Relaxed structures: I41/amd Zr9S2(110) on Pnma MoO3(100)

1 cell of Zr9S2(110) on 9 of MoO3(100), with [1-1-1] along [001]; the film is strained by −0.3% and −2.2% in the plane and +1.1% along its normal. The learned potential PET-MAD placed the film on the substrate, for up to three pairs of terminations. DFT then relaxed up to 6 Å on each side of the interface, with the rest of the substrate held and the rest of the film rigid, and the same atoms of each slab alone.

The interface (54 Mo, 162 O, 16 S and 72 Zr atoms), relaxed in r2SCAN+rVV10:
304
Lattice="0 11.7044 0 -11.0606 -3.9015 0 0 0 48" pbc="T T F"
O -10.141 0.112 7.413
O -6.455 0.112 7.413
O -2.768 0.112 7.413
O -10.141 4.014 7.413
O -6.455 4.014 7.413
O -2.768 4.014 7.413
O -10.141 7.915 7.413
O -6.455 7.915 7.413
O -2.768 7.915 7.413
Mo -10.141 0.282 9.069
Mo -6.454 0.282 9.069
Mo -2.768 0.282 9.069
Mo -10.141 4.184 9.069
Mo -6.454 4.184 9.069
Mo -2.768 4.184 9.069
Mo -10.141 8.085 9.069
Mo -6.454 8.085 9.069
Mo -2.768 8.085 9.069
O -10.143 -1.886 9.286
O -6.456 -1.886 9.286
O -10.143 2.015 9.286
O -6.456 2.015 9.286
O -2.769 2.015 9.286
O -10.143 5.917 9.286
O -6.456 5.917 9.286
O -2.769 5.917 9.286
O -2.769 9.818 9.286
O -8.299 -0.015 9.611
O -4.612 -0.015 9.611
O -0.925 -0.015 9.611
O -8.299 3.886 9.611
O -4.612 3.886 9.611
O -0.925 3.886 9.611
O -8.299 7.787 9.611
O -4.612 7.787 9.611
O -0.925 7.787 9.611
O -10.143 0.001 11.447
O -6.456 0.001 11.447
O -2.77 0.001 11.447
O -10.143 3.903 11.447
O -6.456 3.903 11.447
O -2.77 3.903 11.447
O -10.143 7.804 11.447
O -6.456 7.804 11.447
O -2.77 7.804 11.447
O -8.3 -2.022 11.747
O -8.3 1.88 11.747
O -4.614 1.88 11.747
O -0.927 1.88 11.747
O -8.3 5.781 11.747
O -4.614 5.781 11.747
O -0.927 5.781 11.747
O -4.614 9.682 11.747
O -0.927 9.682 11.747
Mo -8.297 -0.292 11.975
Mo -4.61 -0.292 11.975
Mo -0.923 -0.292 11.975
Mo -8.297 3.609 11.975
Mo -4.61 3.609 11.975
Mo -0.923 3.609 11.975
Mo -8.297 7.51 11.975
Mo -4.61 7.511 11.975
Mo -0.923 7.51 11.975
O -8.296 -0.134 13.64
O -4.609 -0.134 13.64
O -0.922 -0.134 13.64
O -8.296 3.767 13.64
O -4.609 3.767 13.64
O -0.922 3.767 13.64
O -8.296 7.669 13.64
O -4.609 7.669 13.64
O -0.922 7.669 13.64
O -10.139 -2.085 14.235
O -6.452 -2.085 14.235
O -10.139 1.817 14.235
O -6.452 1.817 14.235
O -2.765 1.817 14.235
O -10.139 5.718 14.235
O -6.452 5.718 14.235
O -2.765 5.718 14.235
O -2.765 9.62 14.235
Mo -10.139 -2.25 15.901
Mo -6.452 -2.25 15.901
Mo -10.139 1.651 15.901
Mo -6.452 1.651 15.901
Mo -2.765 1.651 15.901
Mo -10.139 5.553 15.901
Mo -6.452 5.553 15.901
Mo -2.765 5.553 15.901
Mo -2.765 9.454 15.901
O -10.139 -0.082 16.123
O -6.452 -0.082 16.123
O -2.765 -0.082 16.123
O -10.139 3.819 16.123
O -6.452 3.819 16.123
O -2.765 3.819 16.123
O -10.139 7.721 16.123
O -6.452 7.721 16.123
O -2.765 7.721 16.123
O -8.296 -1.951 16.431
O -8.296 1.95 16.431
O -4.609 1.95 16.431
O -0.922 1.95 16.431
O -8.296 5.852 16.431
O -4.609 5.852 16.431
O -0.922 5.852 16.431
O -4.609 9.753 16.431
O -0.922 9.753 16.431
O -10.139 -1.95 18.252
O -6.452 -1.95 18.252
O -10.139 1.951 18.252
O -6.452 1.951 18.252
O -2.765 1.951 18.252
O -10.139 5.852 18.252
O -6.452 5.852 18.252
O -2.765 5.852 18.252
O -2.765 9.754 18.252
O -8.296 0.082 18.56
O -4.609 0.082 18.56
O -0.922 0.082 18.56
O -8.296 3.984 18.56
O -4.609 3.984 18.56
O -0.922 3.984 18.56
O -8.296 7.885 18.56
O -4.609 7.885 18.56
O -0.922 7.885 18.56
Mo -8.296 -1.651 18.782
Mo -8.296 2.25 18.782
Mo -4.609 2.25 18.782
Mo -0.922 2.25 18.782
Mo -8.296 6.152 18.782
Mo -4.609 6.152 18.782
Mo -0.922 6.152 18.782
Mo -4.609 10.053 18.782
Mo -0.922 10.053 18.782
O -8.296 -1.817 20.448
O -8.296 2.085 20.448
O -4.609 2.085 20.448
O -0.922 2.085 20.448
O -8.296 5.986 20.448
O -4.609 5.986 20.448
O -0.922 5.986 20.448
O -4.609 9.888 20.448
O -0.922 9.888 20.448
O -10.139 0.134 21.043
O -6.452 0.134 21.043
O -2.765 0.134 21.043
O -10.139 4.035 21.043
O -6.452 4.035 21.043
O -2.765 4.035 21.043
O -10.139 7.937 21.043
O -6.452 7.937 21.043
O -2.765 7.937 21.043
Mo -10.069 0.244 22.691
Mo -6.471 0.231 22.706
Mo -2.842 0.189 22.707
Mo -10.176 4.118 22.684
Mo -6.404 4.145 22.701
Mo -2.776 4.063 22.704
Mo -10.124 8.003 22.707
Mo -6.438 8.03 22.705
Mo -2.811 7.986 22.702
O -10.152 2.073 22.847
O -6.4 2.042 22.917
O -2.88 9.862 22.942
O -10.143 -1.867 22.977
O -6.391 -1.849 22.971
O -2.818 2.083 22.973
O -10.137 5.998 22.969
O -6.416 5.998 22.958
O -2.771 5.978 22.983
O -8.245 0.085 23.197
O -0.892 3.994 23.327
O -8.278 4.105 23.254
O -0.999 0.086 23.359
O -0.984 8.04 23.376
O -4.604 3.995 23.481
O -8.253 7.983 23.462
O -4.609 0.117 23.572
O -4.651 7.95 23.551
O -10.03 3.577 24.934
O -6.658 3.735 25.002
O -10.268 7.784 25.097
Mo -1.125 0.029 25.308
O -9.807 0.587 25.294
Mo -0.737 3.891 25.319
O -2.832 4.075 25.345
Mo -8.387 4.465 25.27
O -0.925 1.984 25.404
O -0.919 5.849 25.367
O -6.378 0.081 25.474
O -4.804 5.931 25.544
Mo -0.884 7.855 25.461
Mo -4.412 -0.12 25.571
Mo -4.885 4.049 25.641
O -7.948 6.144 25.621
O -2.78 7.679 25.561
Mo -4.691 7.878 25.64
Mo -8.484 8.061 25.562
O -4.41 9.8 25.623
O -6.568 8.184 25.675
O -8.568 -1.74 25.792
O -0.949 9.867 25.892
O -4.429 2.009 26.014
Mo -8.067 0.064 26.243
O -2.597 0.158 26.612
Zr -2.706 5.838 26.631
Zr -10.101 2.239 26.663
Zr -2.507 2.409 26.864
O -7.946 2.061 27.106
O -9.413 4.37 27.142
O -1.347 4.17 27.316
O -6.059 4.05 27.39
O -4.828 -0.175 27.637
O -1.006 7.013 27.608
O -8.92 7.665 27.553
O -9.61 0.162 27.685
Zr -0.325 9.045 27.723
Zr -5.61 1.906 27.814
O -4.48 7.052 27.792
Zr -6.683 7.516 27.765
Zr -8.981 -1.948 27.954
Zr -2.95 -0.507 28.614
Zr -7.898 4.136 28.598
Zr -4.784 4.953 28.738
Zr -6.139 -1.285 28.974
Zr -0.142 3.945 29.009
O -0.722 10.851 28.99
Zr -8.095 0.962 29.064
Zr -9.509 6.915 29.468
Zr -4.045 8.243 29.574
S -2.512 4.652 29.86
Zr -0.612 1.115 29.979
S -10.338 4.449 30.005
Zr -1.452 6.895 29.996
S -5.573 0.945 30.161
Zr -3.33 2.327 30.2
S -7.636 8.547 30.17
Zr -6.35 3.232 31.021
Zr -9.718 2.13 31.052
Zr -6.758 6.233 31.066
Zr -1.107 9.917 31.143
Zr -9.142 -1.134 31.156
Zr -3.991 -0.737 31.449
Zr -1.064 4.031 31.939
Zr -3.906 5.237 31.882
Zr -9.179 4.866 32.237
Zr -6.792 0.487 32.317
Zr -6.309 9.056 32.328
Zr -9.604 7.927 32.384
Zr -3.401 8.216 32.814
Zr -1.487 0.979 32.863
S -7.99 2.658 33.096
S -10.497 -1.423 33.393
Zr -3.957 2.5 33.4
S -5.492 6.734 33.393
Zr -0.966 6.71 33.4
S -2.466 10.457 33.684
Zr -9.753 0.987 33.888
Zr -6.232 4.327 33.894
Zr -7.972 -1.477 34.437
Zr -8.023 6.785 34.431
Zr -4.91 -0.831 34.606
Zr -0.022 10.033 34.605
Zr -1.408 3.485 34.931
Zr -3.516 5.72 34.927
Zr -6.934 1.539 35.352
Zr -9.054 3.768 35.358
Zr -10.424 -2.775 35.669
Zr -5.568 8.07 35.671
Zr -2.439 0.478 35.825
Zr -2.495 8.729 35.829
Zr -4.202 2.908 36.395
Zr -0.726 6.303 36.394
S -7.996 8.505 36.584
S -4.979 0.508 36.864
Zr -9.489 0.643 36.949
S -11.011 4.8 36.867
Zr -6.494 4.669 36.956
S -2.463 4.606 37.17
Zr -7.021 -0.967 37.394
Zr -8.974 6.274 37.396
Zr -0.796 11.065 37.948
Zr -1.208 2.489 38.045
Zr -3.72 6.72 38.044
Zr -4.135 9.848 37.951
Zr -6.497 2.037 38.498
Zr -9.498 3.262 38.501
Zr -9.4 -2.497 38.836
Zr -6.59 7.796 38.838
Zr -3.585 0.87 39.01
Zr -1.347 8.334 39.011
Zr -4.014 3.928 39.228
Zr -0.919 5.275 39.23
Zr -8.881 0.421 39.844
Zr -7.112 4.879 39.853
S -2.467 10.455 40.063
Zr -6.599 -1.433 40.234
Zr -9.386 6.731 40.243
S -10.996 -0.88 40.45
S -5 6.181 40.454
Zr -0.815 0.665 40.645
S -7.998 2.647 40.612
Zr -4.113 8.533 40.65

The strained slab of I41/amd Zr9S2(110) alone (16 S and 72 Zr atoms), relaxed in r2SCAN+rVV10:
88
Lattice="0 11.7044 0 -11.0606 -3.9015 0 0 0 26.88" pbc="T T F"
Zr -2.369 2.882 6.905
Zr -2.356 6.247 6.906
Zr -5.387 2.441 7.109
Zr -10.398 2.786 7.109
Zr -9.024 -2.162 7.399
Zr -6.763 7.39 7.399
Zr -3.475 -0.025 7.607
Zr -1.251 9.152 7.607
Zr -11.04 0.157 8.245
Zr -7.896 0.945 8.165
Zr -7.89 4.282 8.166
Zr -4.745 5.07 8.243
Zr -6.215 -1.524 8.623
Zr -9.572 6.75 8.616
Zr -0.748 0.889 8.864
Zr -3.977 8.239 8.867
S -2.362 4.564 9.037
S -5.406 0.879 9.179
S -10.38 4.348 9.179
S -7.895 8.465 9.522
Zr -3.292 2.283 9.705
Zr -1.432 6.845 9.706
Zr -9.519 2.042 10.232
Zr -6.264 3.186 10.233
Zr -9.078 -1.057 10.392
Zr -6.708 6.286 10.392
Zr -3.787 -0.766 10.613
Zr -0.941 9.894 10.61
Zr -0.94 4.002 11.214
Zr -3.787 5.126 11.213
Zr -6.645 0.455 11.473
Zr -9.142 4.77 11.473
Zr -9.522 7.877 11.615
Zr -6.267 9.053 11.616
Zr -1.369 0.937 12.112
Zr -3.355 8.19 12.112
S -7.888 2.617 12.372
S -10.395 -1.464 12.669
Zr -3.856 2.459 12.676
S -5.391 6.693 12.669
Zr -0.865 6.669 12.676
S -2.364 10.416 12.96
Zr -9.651 0.946 13.164
Zr -6.131 4.286 13.169
Zr -7.87 -1.518 13.713
Zr -7.921 6.744 13.707
Zr -4.809 -0.872 13.882
Zr -10.981 6.09 13.88
Zr -1.306 3.444 14.207
Zr -3.414 5.679 14.202
Zr -6.832 1.498 14.628
Zr -8.952 3.727 14.634
Zr -10.322 -2.816 14.945
Zr -5.467 8.029 14.947
Zr -2.337 0.437 15.101
Zr -2.393 8.689 15.105
Zr -4.101 2.867 15.671
Zr -0.624 6.262 15.67
S -7.894 8.464 15.86
S -4.877 0.467 16.14
S -10.909 4.759 16.143
Zr -9.387 0.602 16.225
Zr -6.392 4.628 16.232
S -2.362 4.566 16.446
Zr -6.919 -1.008 16.67
Zr -8.872 6.233 16.672
Zr -4.033 9.807 17.227
Zr -0.694 11.024 17.224
Zr -1.106 2.449 17.321
Zr -3.618 6.68 17.32
Zr -6.395 1.996 17.774
Zr -9.396 3.222 17.777
Zr -9.298 -2.538 18.112
Zr -6.488 7.755 18.114
Zr -3.483 0.829 18.286
Zr -1.245 8.293 18.287
Zr -3.912 3.887 18.504
Zr -0.817 5.234 18.506
Zr -8.779 0.38 19.12
Zr -7.01 4.838 19.129
S -2.365 10.414 19.339
Zr -6.497 -1.473 19.51
Zr -9.284 6.69 19.519
S -10.894 -0.921 19.726
S -4.899 6.141 19.73
Zr -0.713 0.624 19.921
S -7.896 2.606 19.889
Zr -4.012 8.492 19.925

The interface (54 Mo, 162 O, 16 S and 72 Zr atoms), relaxed in r2SCAN+rVV10:
304
Lattice="0 11.7044 0 -11.0606 -3.9015 0 0 0 48" pbc="T T F"
O -10.141 0.112 7.037
O -6.455 0.112 7.037
O -2.768 0.112 7.037
O -10.141 4.014 7.037
O -6.455 4.014 7.037
O -2.768 4.014 7.037
O -10.141 7.915 7.037
O -6.455 7.915 7.037
O -2.768 7.915 7.037
Mo -10.141 0.282 8.694
Mo -6.454 0.282 8.694
Mo -2.768 0.282 8.694
Mo -10.141 4.184 8.694
Mo -6.454 4.184 8.694
Mo -2.768 4.184 8.694
Mo -10.141 8.085 8.694
Mo -6.454 8.085 8.694
Mo -2.768 8.085 8.694
O -10.143 -1.886 8.91
O -6.456 -1.886 8.91
O -10.143 2.015 8.91
O -6.456 2.015 8.91
O -2.769 2.015 8.91
O -10.143 5.917 8.91
O -6.456 5.917 8.91
O -2.769 5.917 8.91
O -2.769 9.818 8.91
O -8.299 -0.015 9.235
O -4.612 -0.015 9.235
O -0.925 -0.015 9.235
O -8.299 3.886 9.235
O -4.612 3.886 9.235
O -0.925 3.886 9.235
O -8.299 7.787 9.235
O -4.612 7.787 9.235
O -0.925 7.787 9.235
O -10.143 0.001 11.072
O -6.456 0.001 11.072
O -2.77 0.001 11.072
O -10.143 3.903 11.072
O -6.456 3.903 11.072
O -2.77 3.903 11.072
O -10.143 7.804 11.072
O -6.456 7.804 11.072
O -2.77 7.804 11.072
O -8.3 -2.022 11.371
O -8.3 1.88 11.371
O -4.614 1.88 11.371
O -0.927 1.88 11.371
O -8.3 5.781 11.371
O -4.614 5.781 11.371
O -0.927 5.781 11.371
O -4.614 9.682 11.371
O -0.927 9.682 11.371
Mo -8.297 -0.292 11.599
Mo -4.61 -0.292 11.599
Mo -0.923 -0.292 11.599
Mo -8.297 3.609 11.599
Mo -4.61 3.609 11.599
Mo -0.923 3.609 11.599
Mo -8.297 7.51 11.599
Mo -4.61 7.511 11.599
Mo -0.923 7.51 11.599
O -8.296 -0.134 13.264
O -4.609 -0.134 13.264
O -0.922 -0.134 13.264
O -8.296 3.767 13.264
O -4.609 3.767 13.264
O -0.922 3.767 13.264
O -8.296 7.669 13.264
O -4.609 7.669 13.264
O -0.922 7.669 13.264
O -10.139 -2.085 13.859
O -6.452 -2.085 13.859
O -10.139 1.817 13.859
O -6.452 1.817 13.859
O -2.765 1.817 13.859
O -10.139 5.718 13.859
O -6.452 5.718 13.859
O -2.765 5.718 13.859
O -2.765 9.62 13.859
Mo -10.139 -2.25 15.525
Mo -6.452 -2.25 15.525
Mo -10.139 1.651 15.525
Mo -6.452 1.651 15.525
Mo -2.765 1.651 15.525
Mo -10.139 5.553 15.525
Mo -6.452 5.553 15.525
Mo -2.765 5.553 15.525
Mo -2.765 9.454 15.525
O -10.139 -0.082 15.747
O -6.452 -0.082 15.747
O -2.765 -0.082 15.747
O -10.139 3.819 15.747
O -6.452 3.819 15.747
O -2.765 3.819 15.747
O -10.139 7.721 15.747
O -6.452 7.721 15.747
O -2.765 7.721 15.747
O -8.296 -1.951 16.055
O -8.296 1.95 16.055
O -4.609 1.95 16.055
O -0.922 1.95 16.055
O -8.296 5.852 16.055
O -4.609 5.852 16.055
O -0.922 5.852 16.055
O -4.609 9.753 16.055
O -0.922 9.753 16.055
O -10.139 -1.95 17.876
O -6.452 -1.95 17.876
O -10.139 1.951 17.876
O -6.452 1.951 17.876
O -2.765 1.951 17.876
O -10.139 5.852 17.876
O -6.452 5.852 17.876
O -2.765 5.852 17.876
O -2.765 9.754 17.876
O -8.296 0.082 18.184
O -4.609 0.082 18.184
O -0.922 0.082 18.184
O -8.296 3.984 18.184
O -4.609 3.984 18.184
O -0.922 3.984 18.184
O -8.296 7.885 18.184
O -4.609 7.885 18.184
O -0.922 7.885 18.184
Mo -8.296 -1.651 18.406
Mo -8.296 2.25 18.406
Mo -4.609 2.25 18.406
Mo -0.922 2.25 18.406
Mo -8.296 6.152 18.406
Mo -4.609 6.152 18.406
Mo -0.922 6.152 18.406
Mo -4.609 10.053 18.406
Mo -0.922 10.053 18.406
O -8.296 -1.817 20.072
O -8.296 2.085 20.072
O -4.609 2.085 20.072
O -0.922 2.085 20.072
O -8.296 5.986 20.072
O -4.609 5.986 20.072
O -0.922 5.986 20.072
O -4.609 9.888 20.072
O -0.922 9.888 20.072
O -10.139 0.134 20.667
O -6.452 0.134 20.667
O -2.765 0.134 20.667
O -10.139 4.035 20.667
O -6.452 4.035 20.667
O -2.765 4.035 20.667
O -10.139 7.937 20.667
O -6.452 7.937 20.667
O -2.765 7.937 20.667
Mo -10.14 0.038 22.328
Mo -2.768 0.041 22.32
Mo -6.5 0.214 22.325
Mo -10.119 3.95 22.315
Mo -2.714 3.975 22.329
Mo -6.444 4.106 22.32
Mo -10.23 7.836 22.33
Mo -2.719 7.863 22.32
Mo -6.467 8.027 22.306
O -10.222 -1.796 22.546
O -2.796 9.905 22.526
O -6.464 -1.81 22.584
O -10.108 2.091 22.597
O -6.499 2.079 22.576
O -2.709 2.13 22.579
O -10.149 5.974 22.567
O -6.463 5.955 22.578
O -2.708 5.99 22.596
O -4.598 7.937 22.898
O -8.328 7.958 22.947
O -4.613 0.22 23.021
O -8.302 3.987 23.024
O -1.003 0.036 23.084
O -8.348 0.096 23.131
O -4.58 4.034 23.051
O -0.849 7.897 23.059
O -0.861 4.055 23.158
O -10.203 -3.594 24.659
O -2.641 8.188 24.699
O -6.422 7.815 24.909
Mo -4.574 8.205 24.916
O -4.702 10.036 24.905
Mo -4.533 0.234 25.019
O -6.442 0.358 24.999
O -1.239 1.987 24.992
O -6.485 3.906 25.01
O -2.729 4.237 25.049
O -8.325 5.892 24.979
Mo -8.366 7.766 24.961
Mo -8.313 3.952 25.071
Mo -4.615 4.023 25.089
O -4.477 6.091 25.149
Mo -0.969 7.402 25.108
O -4.43 2.155 25.198
O -10.319 4.295 25.194
Mo -8.21 0.095 25.276
O -8.621 2.025 25.349
Mo -1.008 3.765 25.261
O -2.666 -0.08 25.425
Mo -0.883 0.261 25.451
O -0.399 5.673 25.548
O -10.077 -0.507 25.622
O -7.939 -2.037 25.672
O -0.386 10.259 26.477
O -2.04 7.054 26.824
Zr -9.524 5.733 26.855
O -4.481 8.475 26.904
O -8.839 7.763 27.019
O -0.215 1.132 27.137
Zr -3.993 6.341 27.117
Zr -6.648 8.099 27.083
Zr -9.39 -1.885 27.173
O -8.175 4.033 27.189
O -7.919 -0.011 27.291
O -4.85 4.413 27.257
O -1.821 3.522 27.395
Zr -8.749 1.979 27.5
Zr -0.943 5.467 27.748
Zr -1.423 8.89 27.71
Zr -6.637 4.887 28.361
O -4.866 -0.194 28.488
Zr -4.231 9.54 28.618
Zr -1.143 2.004 28.797
Zr -3.616 3.67 28.818
Zr -6.826 -0.508 28.941
S -10.258 -0.043 28.919
S -1.959 -0.545 29.01
S -5.219 7.156 29.347
S -8.508 2.898 29.909
Zr -10.833 3.773 29.917
Zr -10.523 7.002 29.933
Zr -2.699 6.895 30.213
Zr -7.566 7.727 30.21
Zr -4.027 0.521 30.265
Zr -6.107 2.68 30.563
Zr -9.462 -1.587 30.799
Zr -0.592 4.548 30.953
Zr -2.038 9.723 31.221
Zr -5.144 5.523 31.331
Zr -8.221 4.998 31.372
Zr -5.125 8.985 31.444
Zr -3.259 3.148 31.851
Zr -6.758 -0.235 31.992
S -10.68 5.387 32.108
Zr -0.998 1.351 32.161
Zr -8.981 1.686 32.19
S -7.624 -2.62 32.449
S -2.595 5.552 32.445
S -4.991 1.48 32.703
Zr -0.484 7.007 32.922
Zr -9.69 7.612 32.896
Zr -6.711 6.739 33.435
Zr -3.465 7.903 33.436
Zr -3.874 -0.677 33.609
Zr -6.298 3.616 33.611
Zr -9.18 -1.052 33.944
Zr -0.998 3.99 33.944
Zr -9.176 4.807 34.364
Zr -1.003 9.838 34.361
Zr -3.882 5.171 34.692
Zr -6.294 9.467 34.691
Zr -6.713 0.886 34.869
Zr -3.466 2.049 34.869
Zr -0.555 1.184 35.398
Zr -9.624 1.759 35.399
S -5.087 7.322 35.641
S -2.576 -0.315 35.862
S -7.599 3.255 35.862
Zr -1.068 7.166 35.974
Zr -9.104 7.477 35.979
S -10.619 -0.48 36.191
Zr -3.297 8.977 36.449
Zr -6.878 5.666 36.451
Zr -5.091 -0.274 36.896
Zr -5.088 3.208 36.894
Zr -8.172 -0.963 37.07
Zr -2.005 3.902 37.069
Zr -9.581 4.191 37.439
Zr -0.593 10.443 37.438
Zr -4.105 6.13 37.88
Zr -6.07 8.513 37.874
Zr -2.638 1.135 38.095
Zr -7.543 1.8 38.096
Zr -10.618 -2.224 38.357
Zr -10.617 1.253 38.355
Zr -8.704 6.868 38.934
Zr -1.466 7.765 38.926
S -5.092 1.473 38.951
S -8.099 -2.356 39.417
Zr -6.618 4.724 39.403
S -2.073 5.286 39.417
Zr -3.549 9.891 39.396
S -10.617 5.367 39.636
Zr -6.165 -0.685 39.828
Zr -4.015 3.624 39.828
Zr -1.048 -0.355 40.27
Zr -8.922 0.028 40.27
Zr -1.259 2.898 40.269
Zr -9.129 3.289 40.273
Zr -3.643 0.881 41.072
Zr -6.538 2.063 41.077

The strained slab of I41/amd Zr9S2(110) alone (16 S and 72 Zr atoms), relaxed in r2SCAN+rVV10:
88
Lattice="0 11.7044 0 -11.0606 -3.9015 0 0 0 26.88" pbc="T T F"
Zr -3.657 6.939 6.511
Zr -6.568 7.93 6.509
Zr -8.918 5.98 7.309
Zr -1.307 8.897 7.309
Zr -9.143 -2.52 7.354
Zr -1.081 5.691 7.354
Zr -6.147 5.263 7.74
Zr -4.075 9.614 7.738
S -10.642 -0.365 7.904
Zr -6.638 -0.891 8.098
Zr -3.585 4.064 8.096
S -2.103 -0.465 8.227
S -8.121 3.639 8.228
Zr -8.766 1.16 8.63
Zr -1.458 2.014 8.63
S -5.113 7.441 8.686
Zr -10.63 3.757 9.276
Zr -10.655 7.219 9.276
Zr -2.656 7.126 9.514
Zr -7.57 7.751 9.515
Zr -4.162 0.385 9.688
Zr -6.062 2.789 9.687
Zr -9.627 -1.51 10.143
Zr -0.596 4.684 10.142
Zr -8.19 5.024 10.543
Zr -2.035 9.853 10.541
Zr -5.112 5.681 10.701
Zr -5.112 9.198 10.701
Zr -6.902 -0.051 11.102
Zr -3.322 3.225 11.102
S -10.642 5.489 11.416
Zr -1.105 1.421 11.633
Zr -9.12 1.753 11.633
S -7.64 -2.47 11.71
S -2.584 5.644 11.709
S -5.112 1.587 11.951
Zr -0.553 7.153 12.226
Zr -9.671 7.726 12.228
Zr -6.735 6.857 12.721
Zr -3.488 8.021 12.722
Zr -3.898 -0.559 12.894
Zr -6.322 3.734 12.896
Zr -9.203 -0.934 13.229
Zr -1.022 4.108 13.23
Zr -9.2 4.925 13.65
Zr -1.026 9.956 13.646
Zr -6.318 -2.119 13.976
Zr -3.905 5.289 13.977
Zr -6.737 1.004 14.154
Zr -3.49 2.167 14.154
Zr -0.579 1.302 14.684
Zr -9.648 1.877 14.685
S -5.111 7.44 14.927
S -2.599 -0.197 15.147
S -7.622 3.373 15.148
Zr -1.091 7.284 15.259
Zr -9.128 7.595 15.265
S -10.643 -0.362 15.477
Zr -6.901 5.784 15.737
Zr -3.32 9.095 15.734
Zr -5.115 -0.156 16.182
Zr -5.111 3.326 16.179
Zr -8.196 -0.845 16.355
Zr -2.029 4.02 16.355
Zr -9.605 4.309 16.725
Zr -0.617 10.561 16.724
Zr -4.129 6.248 17.165
Zr -6.093 8.631 17.16
Zr -2.661 1.253 17.381
Zr -7.566 1.918 17.382
Zr -10.642 -2.107 17.643
Zr -10.641 1.371 17.641
S -5.116 1.591 18.237
Zr -8.728 6.986 18.22
Zr -1.49 7.883 18.212
S -8.123 -2.238 18.702
Zr -6.642 4.842 18.689
S -2.097 5.404 18.703
Zr -3.573 10.009 18.682
S -10.641 5.485 18.922
Zr -6.189 -0.567 19.114
Zr -4.038 3.742 19.114
Zr -1.072 -0.237 19.555
Zr -8.946 0.146 19.556
Zr -1.283 3.016 19.555
Zr -9.152 3.407 19.559
Zr -3.666 0.999 20.357
Zr -6.562 2.181 20.363

The strained slab of I41/amd Zr9S2(110) alone (16 S and 72 Zr atoms), relaxed in r2SCAN+rVV10:
88
Lattice="0 11.7044 0 -11.0606 -3.9015 0 0 0 26.88" pbc="T T F"
Zr -6.265 3.116 6.946
Zr -3.582 7.418 6.945
S -10.45 -2.534 6.998
S -8.135 1.48 7.218
S -1.709 9.052 7.21
Zr -3.703 1.211 7.354
Zr -6.135 9.324 7.352
S -4.921 5.265 7.525
Zr -8.613 -0.987 7.678
Zr -1.223 -0.185 7.672
Zr -10.56 1.646 8.317
Zr -10.348 4.995 8.325
Zr -2.525 4.93 8.632
Zr -7.317 5.601 8.632
Zr -6.061 0.548 8.752
Zr -3.777 9.984 8.753
Zr -0.449 2.55 9.099
Zr -9.392 7.981 9.097
Zr -1.82 7.656 9.549
Zr -8.023 2.874 9.554
Zr -4.934 3.496 9.648
Zr -4.907 7.034 9.649
Zr -6.705 -2.23 10.183
Zr -3.136 1.058 10.185
S -10.451 3.316 10.442
Zr -8.999 -0.43 10.675
S -2.419 3.475 10.742
S -7.422 7.059 10.741
Zr -0.843 10.963 10.672
S -4.921 -0.586 10.997
Zr -0.376 4.993 11.2
Zr -9.463 5.541 11.203
Zr -6.546 4.668 11.763
Zr -3.292 5.864 11.764
Zr -6.13 1.556 11.928
Zr -3.712 8.975 11.928
Zr -9.012 -3.107 12.253
Zr -0.831 1.935 12.253
Zr -9.009 2.752 12.673
Zr -0.835 7.783 12.67
Zr -3.714 3.116 13.001
Zr -6.127 7.412 13
Zr -6.545 -1.169 13.178
Zr -3.298 -0.006 13.178
Zr -9.457 -0.296 13.708
Zr -0.387 10.833 13.707
S -4.915 5.271 13.912
S -7.422 1.19 14.209
Zr -0.882 5.113 14.216
Zr -8.952 5.422 14.216
S -2.417 9.347 14.209
S -10.451 -2.536 14.5
Zr -6.677 3.6 14.704
Zr -3.157 6.941 14.709
Zr -4.907 1.149 15.254
Zr -4.94 9.383 15.252
Zr -1.843 1.795 15.383
Zr -7.998 8.726 15.379
Zr -9.402 2.178 15.708
Zr -0.435 8.351 15.704
Zr -3.909 4.087 16.219
Zr -5.921 6.439 16.231
Zr -7.371 -0.208 16.489
Zr -2.473 10.73 16.494
Zr -10.434 -0.812 16.619
Zr -10.467 7.444 16.625
Zr -8.637 4.977 17.146
Zr -1.202 5.563 17.145
S -4.921 -0.588 17.326
S -1.833 3.11 17.672
S -8.001 7.425 17.673
S -10.446 3.317 17.883
Zr -6.41 3.12 17.988
Zr -3.412 7.425 17.995
Zr -3.832 1.56 18.182
Zr -6.008 8.973 18.197
Zr -8.863 -1.95 18.692
Zr -0.979 0.779 18.698
Zr -9.178 1.216 18.655
Zr -0.659 9.314 18.659
Zr -3.345 4.565 19.228
Zr -6.51 5.96 19.244
Zr -6.288 0.084 19.446
Zr -3.56 -1.25 19.453
Zr -9.453 6.886 19.748
Zr -0.385 3.639 19.753
Zr -8.902 4.034 19.93
Zr -0.939 6.495 19.922
